Relaxed structures from a DFT study of the aqueous equilibrium [RuO(OH)4] ⇌ [RuO3(OH)(H2O)]⁻ + H⁺

They can include metastable forms and fragments. Learned potentials proposed many of the starting structures.

A dissolved species (3 H, 5 O and 1 Ru atoms, charge -1, triplet), relaxed in B3LYP-D4 in a continuum of water:
9
pbc="F F F"
Ru -0.205 -0.362 -0.094
O -1.246 0.533 0.986
O 1.376 -0.849 0.467
O 0.737 1.617 -0.61
O -0.614 -0.504 -1.786
O -1.052 -2.101 0.26
H -0.976 -2.29 1.209
H 1.669 1.626 -0.328
H 0.311 2.331 -0.104

A dissolved species (3 H, 5 O and 1 Ru atoms, charge -1, triplet), relaxed in B3LYP-D4 in a continuum of water:
9
pbc="F F F"
Ru -0.062 -0.406 -0.038
O 1.43 -1.108 0.545
O -0.905 -2.183 -0.055
O -0.302 -0.113 -1.742
O -1.2 0.285 1.09
O 1.039 1.553 -0.026
H -1.817 -2.085 -0.372
H 1.366 1.769 0.864
H 0.45 2.288 -0.266

A dissolved species (3 H, 5 O and 1 Ru atoms, charge -1, triplet), relaxed in B3LYP-D4 in a continuum of water:
9
pbc="F F F"
Ru -0.132 -0.169 0.382
O 1.094 -1.353 0.605
O 0.078 1.204 -0.911
O 0.659 1.141 1.663
O -1.506 -0.339 1.399
O -1.054 -1.204 -1.066
H 1.558 1.369 1.378
H -0.3 0.89 -1.753
H -0.396 -1.539 -1.696

A dissolved species (3 H, 5 O and 1 Ru atoms, charge -1, singlet), relaxed in B3LYP-D4 in a continuum of water:
9
pbc="F F F"
Ru -0.187 0.307 0.099
O -1.223 0.894 -1.108
O -1.263 -1.363 0.304
O -0.191 0.58 1.773
O 1.058 1.848 -0.179
O 1.198 -0.83 -0.521
H -2.148 -1.177 0.656
H 1.891 1.487 -0.523
H 0.864 -1.746 -0.5

A dissolved species (5 H, 6 O and 1 Ru atoms, charge -1, singlet), relaxed in B3LYP-D4 in a continuum of water:
12
pbc="F F F"
Ru 0.186 0.168 -0.377
O 0.345 -1.921 -0.469
O 0.135 2.144 -0.435
O -1.503 -0.074 -0.519
O -0.528 0.27 1.888
O 1.664 0.041 0.474
O 0.75 0.238 -2.184
H 0.103 -0.208 2.453
H -0.511 -2.255 -0.776
H -0.149 2.488 0.427
H 0.878 -0.686 -2.469
H -1.37 -0.205 1.986

A dissolved species with 12 outer waters (27 H, 17 O and 1 Ru atoms, charge -1, triplet), relaxed in B3LYP-D4 in a continuum of water:
45
pbc="F F F"
Ru 0.43 0.927 -1.169
O 0.061 2.001 0.185
O 2.037 0.276 -1.335
O 1.11 2.654 -2.283
O -0.73 0.651 -2.429
O -0.253 -0.677 -0.214
H 0.21 -0.765 0.641
H 1.564 3.261 -1.646
H 0.314 3.175 -2.609
O 0.807 -0.787 2.639
H 0.06 -0.145 2.684
H 0.414 -1.689 2.676
O 3.711 -5.698 0.019
H 3.067 -4.966 0.181
H 3.549 -6.33 0.735
O 1.956 4.017 -0.065
H 1.258 3.418 0.281
H 1.585 4.909 0.01
O 2.956 -1.129 0.925
H 2.707 -0.638 0.112
H 2.244 -0.898 1.566
O 1.927 -3.651 0.448
H 1.337 -3.491 -0.33
H 2.371 -2.779 0.598
O -2.772 -0.393 0.597
H -3.183 -1.265 0.695
H -1.855 -0.559 0.233
O -2.159 3.576 -0.55
H -2.863 2.891 -0.653
H -1.387 3.072 -0.214
O -1.074 3.977 -2.998
H -1.548 3.905 -2.125
H -0.933 4.925 -3.138
O 0.208 -2.937 -1.58
H -0.614 -3.449 -1.575
H -0.011 -2.088 -1.107
O -1.228 1.114 2.447
H -1.924 0.573 2.02
H -0.758 1.504 1.672
O -4.021 1.559 -0.851
H -3.624 0.817 -0.33
H -4.862 1.754 -0.41
O 0.044 -3.451 2.463
H -0.823 -3.573 2.049
H 0.697 -3.601 1.735

A dissolved species with 12 outer waters (27 H, 17 O and 1 Ru atoms, charge -1, triplet), relaxed in B3LYP-D4 in a continuum of water:
45
pbc="F F F"
Ru -0.849 -0.61 0.214
O -1.564 0.542 1.311
O 0.491 -1.573 0.781
O 0.591 0.917 -0.388
O -1.328 -0.676 -1.474
O -2.179 -2.006 0.626
H -2.113 -2.219 1.585
H 1.482 0.708 -0.015
H 0.378 1.853 -0.125
O 0.1 2.261 2.758
H -0.468 1.544 2.4
H 0.147 2.875 1.993
O 0.333 1.979 -4
H 0.923 2.552 -3.488
H 0.605 1.054 -3.761
O -2.111 1.702 -2.693
H -1.276 1.892 -3.183
H -1.913 0.861 -2.223
O -0.373 -4.944 2.205
H -0.681 -5.824 2.468
H -0.684 -4.828 1.271
O 0.873 -0.603 -3.279
H 0.156 -0.698 -2.616
H 1.712 -0.591 -2.762
O 3.348 -0.506 -1.982
H 3.831 0.249 -2.351
H 3.265 -0.308 -1.024
O 2.838 -0.159 0.744
H 2.871 0.384 1.573
H 2.147 -0.838 0.909
O -2.427 3.59 -0.785
H -2.681 4.414 -1.228
H -2.341 2.916 -1.514
O 2.657 1.328 3.022
H 1.733 1.684 2.946
H 3.227 2.112 3.054
O -1.265 -4.334 -0.317
H -2.022 -4.866 -0.605
H -1.652 -3.456 -0.033
O -1.756 -2.818 3.284
H -2.546 -3.143 3.74
H -1.275 -3.633 2.993
O 0.04 3.475 0.259
H 0.623 4.121 -0.166
H -0.868 3.621 -0.126

A dissolved species with 12 outer waters (27 H, 17 O and 1 Ru atoms, charge -1, triplet), relaxed in B3LYP-D4 in a continuum of water:
45
pbc="F F F"
Ru -0.256 0.844 0.657
O -0.686 1.791 2.051
O 1.271 -0.04 0.66
O 0.885 2.586 -0.011
O -1.231 0.957 -0.779
O -1.283 -0.731 1.25
H -0.92 -1.029 2.117
H 1.651 2.66 0.597
H 1.288 2.434 -0.915
O 1.906 2.057 -2.426
H 2.728 2.491 -2.7
H 2.11 1.084 -2.333
O -0.803 -2.875 -0.328
H -0.977 -2.061 0.217
H -1.675 -3.33 -0.346
O 0.104 -1.603 3.559
H 0.58 -0.765 3.753
H 0.678 -2.079 2.919
O 1.191 0.989 4.039
H 1.983 1.205 3.51
H 0.466 1.351 3.49
O 2.253 -0.54 -1.893
H 1.984 -0.408 -0.957
H 1.503 -1.061 -2.272
O 0.055 -1.969 -2.745
H 0.268 -2.747 -3.283
H -0.287 -2.336 -1.887
O -3.875 -1.256 0.805
H -2.94 -0.993 1.02
H -4.35 -1.217 1.649
O 1.53 -2.688 1.344
H 1.524 -1.74 1.075
H 0.788 -3.056 0.825
O 2.947 1.804 1.852
H 2.592 1.001 1.41
H 3.899 1.803 1.671
O -0.755 2.301 -3.161
H -1.033 1.834 -2.343
H 0.224 2.283 -3.088
O -3.453 -3.76 -0.249
H -3.694 -2.899 0.177
H -3.623 -4.432 0.429
O -1.486 4.93 -2.786
H -1.23 3.987 -2.942
H -1.852 5.227 -3.632

A dissolved species with 12 outer waters (27 H, 17 O and 1 Ru atoms, charge -1, triplet), relaxed in B3LYP-D4 in a continuum of water:
45
pbc="F F F"
Ru -0.753 -0.02 -0.339
O -2.069 0.731 0.515
O 0.561 -0.691 0.615
O 0.287 1.884 -0.256
O -0.654 0.139 -2.08
O -1.67 -1.747 -0.541
H -1.947 -2.076 0.345
H 1.19 1.785 -0.685
H 0.433 2.174 0.687
O 3.077 -1.026 -2.199
H 2.968 -1.61 -1.418
H 2.315 -1.281 -2.773
O -0.19 -1.479 3.12
H 0.521 -1.886 3.638
H 0.203 -1.242 2.246
O 2.249 -2.68 -0.092
H 2.709 -3.046 0.678
H 1.649 -1.976 0.259
O -1.325 4.121 -0.956
H -1.254 4.537 -0.069
H -0.783 3.312 -0.861
O 0.016 -3.603 -1.593
H 0.822 -3.488 -1.049
H -0.625 -2.953 -1.2
O -2.412 -2.676 2.01
H -2.366 -3.643 2.047
H -1.621 -2.364 2.51
O -1.425 1.023 3.254
H -0.98 0.16 3.402
H -1.794 0.929 2.35
O 0.764 -1.766 -3.55
H 0.523 -2.525 -2.966
H 0.257 -1.03 -3.146
O 2.607 1.557 -1.484
H 3.377 1.843 -0.97
H 2.787 0.605 -1.718
O -2.734 -0.718 -3.738
H -2.393 -1.541 -4.118
H -2.022 -0.423 -3.128
O 0.426 2.729 2.285
H 1.262 2.716 2.774
H -0.188 2.102 2.758
O -0.978 5.046 1.694
H -0.423 4.281 1.974
H -0.396 5.817 1.767

A dissolved species with 12 outer waters (27 H, 17 O and 1 Ru atoms, charge -1, triplet), relaxed in B3LYP-D4 in a continuum of water:
45
pbc="F F F"
Ru 1.193 -0.504 -0.112
O 2.583 -1.498 -0.251
O 0.921 0.95 -1.29
O 2.094 0.876 1.057
O 0.173 -0.915 1.205
O 0.118 -1.632 -1.371
H 2.734 1.396 0.537
H 0.365 0.708 -2.069
H 0.705 -2.025 -2.06
O 3.244 2.461 -1.215
H 2.379 2.031 -1.395
H 3.027 3.391 -1.053
O 2.554 0.018 3.532
H 3.297 0.506 3.916
H 2.477 0.347 2.593
O -1.893 -2.959 -0.267
H -2.453 -3.277 -0.991
H -1.12 -2.51 -0.715
O 1.231 -0.173 -4.788
H 0.976 -0.268 -5.717
H 0.393 0.028 -4.307
O -3.104 -0.985 1.2
H -4.054 -1.044 1.018
H -2.694 -1.702 0.652
O 0.092 0.788 4.385
H 1.024 0.515 4.17
H 0.142 1.231 5.245
O -0.973 0.074 -3.177
H -0.828 -0.646 -2.516
H -1.623 0.708 -2.778
O -2.3 1.61 0.65
H -1.459 1.825 1.123
H -2.514 0.672 0.866
O -2.577 1.931 -2.011
H -2.459 1.828 -1.027
H -3.531 1.848 -2.161
O -0.013 2.33 2.019
H 0.771 1.879 1.616
H -0.084 1.899 2.897
O -1.481 -1.5 4.387
H -0.914 -0.693 4.414
H -1.207 -2.014 5.16
O 1.77 -2.516 -3.433
H 1.4 -3.261 -3.93
H 1.615 -1.725 -4.006

A dissolved species with 12 outer waters (27 H, 17 O and 1 Ru atoms, charge -1, triplet), relaxed in B3LYP-D4 in a continuum of water:
45
pbc="F F F"
Ru -0.512 0.998 0.336
O 0.737 -0.055 0.907
O -0.484 1.686 -1.406
O 0.501 2.649 0.821
O -1.728 1.386 1.487
O -1.603 -0.519 -0.34
H 1.333 2.653 0.302
H -0.913 1.112 -2.108
H -1.06 -1.025 -0.98
O 3.092 2.321 -0.555
H 3.516 2.281 0.336
H 2.979 1.388 -0.834
O 2.466 -0.406 -1.256
H 1.983 -0.422 -0.403
H 3.209 -1.018 -1.142
O 0.105 -4.034 -0.872
H 0.144 -3.604 0.023
H 0.899 -4.587 -0.924
O -3.784 -0.017 -1.785
H -3.035 -0.217 -1.156
H -4.318 -0.824 -1.812
O 0.163 -1.734 -2.36
H 0.992 -1.293 -2.077
H 0.168 -2.61 -1.903
O 4.1 2.27 2.023
H 4.521 1.425 2.243
H 3.247 2.27 2.529
O -1.513 0.22 -3.413
H -2.408 0.067 -3.036
H -1.001 -0.584 -3.172
O 0.115 -2.745 1.522
H -0.839 -2.756 1.781
H 0.311 -1.809 1.311
O -2.549 -2.899 2.222
H -3 -2.02 2.182
H -3.003 -3.441 1.559
O 1.629 2.387 3.226
H 1.135 2.473 2.36
H 1.367 1.524 3.578
O -3.769 -0.439 2.121
H -3.08 0.225 1.906
H -4.117 -0.165 2.984
O 1.329 3.587 -2.366
H 0.613 2.979 -2.082
H 2.063 3.324 -1.777

A dissolved species with 12 outer waters (27 H, 17 O and 1 Ru atoms, charge -1, triplet), relaxed in B3LYP-D4 in a continuum of water:
45
pbc="F F F"
Ru -0.208 -0.263 0.961
O 0.877 -1.419 1.617
O 0.118 0.556 -0.703
O 0.832 1.28 1.734
O -1.57 0.092 1.944
O -1.277 -1.648 -0.016
H 1.791 1.056 1.725
H -0.307 0.119 -1.497
H -0.701 -2.118 -0.657
O -3.292 -0.743 -1.586
H -3.893 -1.518 -1.599
H -2.589 -1.016 -0.942
O 2.912 3.425 -1.468
H 2.17 3.537 -0.819
H 2.57 3.771 -2.305
O -3.121 -3.278 1.011
H -2.71 -4.135 1.198
H -2.377 -2.696 0.687
O 0.411 -2.748 -2.018
H 0.379 -3.64 -2.393
H 1.367 -2.484 -2.026
O 0.872 3.59 0.359
H 0.828 2.733 0.87
H 1.008 4.276 1.029
O -0.046 2.069 4.107
H 0.335 1.754 3.236
H 0.619 2.674 4.468
O -4.803 -3.107 -1.161
H -4.219 -3.274 -0.379
H -4.597 -3.821 -1.783
O 2.804 0.691 -1.189
H 1.833 0.656 -1.017
H 2.963 1.635 -1.429
O 3.005 -1.89 -2.101
H 3.022 -0.939 -1.836
H 3.572 -2.339 -1.455
O -0.888 -0.503 -2.986
H -0.475 -1.381 -2.825
H -1.825 -0.621 -2.712
O -2.289 3.399 3.192
H -1.479 2.963 3.553
H -2.28 4.288 3.576
O 3.561 0.662 1.445
H 3.385 0.609 0.472
H 3.712 -0.254 1.723

A dissolved species with 12 outer waters (27 H, 17 O and 1 Ru atoms, charge -1, triplet), relaxed in B3LYP-D4 in a continuum of water:
45
pbc="F F F"
Ru 0.214 -0.375 0.444
O 1.627 -1.34 0.668
O 0.184 0.913 -0.911
O 0.846 1.101 1.638
O -1.066 -0.683 1.548
O -0.609 -1.662 -0.851
H 1.679 1.494 1.292
H -0.349 0.683 -1.735
H -0.011 -1.813 -1.619
O 1.737 0.231 4.019
H 1.853 1.01 4.583
H 1.33 0.578 3.178
O 2.008 -3.849 -0.584
H 1.105 -4.174 -0.366
H 2.044 -3 -0.097
O -0.568 3.54 -0.484
H -0.195 2.64 -0.628
H -0.826 3.515 0.465
O -2.468 3.197 -2.413
H -1.861 3.39 -1.653
H -3.334 3.039 -2.007
O -0.701 -4.182 0.092
H -0.753 -3.243 -0.233
H -1.259 -4.689 -0.515
O -1.359 0.736 -3.069
H -1.786 1.613 -2.912
H -2.044 0.084 -2.805
O 3.808 -0.483 2.264
H 3.169 -0.908 1.656
H 3.238 -0.241 3.028
O -3.012 -1.064 -1.753
H -2.134 -1.386 -1.392
H -3.514 -1.854 -2.001
O -1.013 2.949 2.21
H -0.634 3.558 2.861
H -0.307 2.263 2.054
O 3.423 1.883 0.841
H 3.789 2.651 1.304
H 3.721 1.101 1.365
O 1.253 -2.361 -2.814
H 1.604 -2.997 -2.145
H 0.894 -2.914 -3.524
O -3.512 0.641 0.412
H -3.455 0.046 -0.368
H -2.755 0.364 0.956

A dissolved species with 12 outer waters (27 H, 17 O and 1 Ru atoms, charge -1, singlet), relaxed in B3LYP-D4 in a continuum of water:
45
pbc="F F F"
Ru 1.367 0.667 0.985
O 0.072 1.247 0.069
O 0.248 -0.764 1.779
O 1.987 1.162 2.469
O 2.545 2.024 0.008
O 2.339 -0.751 0.162
H -0.552 -0.402 2.235
H 3.424 1.625 -0.138
H 1.976 -1.604 0.463
O 2.126 -0.563 -2.692
H 2.208 -0.699 -1.727
H 1.973 0.403 -2.765
O 0.283 -3.18 2.96
H 0.463 -3.846 2.28
H 0.406 -2.307 2.503
O 2.646 4.344 1.358
H 2.959 5.012 0.732
H 2.631 3.495 0.837
O -2.389 -0.193 -1.445
H -1.785 -0.887 -1.08
H -1.829 0.426 -1.974
O 4.873 0.248 -0.354
H 4.08 -0.309 -0.204
H 5.056 0.161 -1.302
O 1.618 2.203 -2.47
H 2.076 2.917 -2.937
H 1.971 2.208 -1.53
O -1.021 1.632 -2.984
H -1.021 1.342 -3.909
H -0.079 1.855 -2.788
O -2.433 -2.784 3.368
H -1.487 -3.02 3.205
H -2.929 -3.235 2.669
O -3.422 1.013 0.769
H -3.068 0.589 -0.055
H -4.379 0.867 0.739
O -0.815 -2.125 -0.313
H -0.429 -1.661 0.476
H -1.375 -2.824 0.057
O -4.383 -1.322 -2.957
H -5.154 -1.354 -2.372
H -3.669 -0.918 -2.405
O -2.114 -0.023 2.976
H -2.36 -0.968 3.097
H -2.637 0.298 2.204

A dissolved species with 12 outer waters (27 H, 17 O and 1 Ru atoms, charge -1, singlet), relaxed in B3LYP-D4 in a continuum of water:
45
pbc="F F F"
Ru -0.416 -0.28 0.92
O -1.603 0.792 0.396
O -1.821 -1.636 1.434
O 0.34 -0.57 2.407
O 0.994 1.102 0.405
O 0.284 -1.374 -0.449
H -2.28 -1.924 0.613
H 1.846 0.647 0.212
H -0.15 -2.263 -0.495
O -3.836 1.857 -2.476
H -4.031 2.324 -3.303
H -3.189 2.435 -2
O 4.356 0.068 2.606
H 5.103 0.671 2.741
H 3.598 0.482 3.094
O -0.733 -3.964 2.082
H 0.136 -3.802 2.479
H -1.122 -3.051 1.924
O 0.13 -0.152 -2.933
H 0.259 0.794 -2.697
H 0.268 -0.616 -2.077
O -0.658 -3.971 -0.641
H -0.602 -4.165 0.329
H -0.049 -4.582 -1.081
O 0.424 2.392 -1.818
H 1.158 2.988 -2.027
H 0.679 1.931 -0.958
O 3.479 -0.114 0.013
H 4.047 0.437 -0.546
H 3.858 -0.03 0.924
O -2.023 3.323 -1.013
H -1.132 3.088 -1.373
H -2.082 2.769 -0.216
O 1.364 3.09 2.103
H 2.077 3.643 1.749
H 1.229 2.365 1.42
O -2.613 -0.599 -2.941
H -3.043 0.272 -2.773
H -1.646 -0.405 -2.978
O -3.035 -2.514 -0.999
H -2.879 -1.815 -1.681
H -2.272 -3.12 -1.074
O 2.153 1.111 3.848
H 1.501 0.456 3.534
H 1.932 1.913 3.313
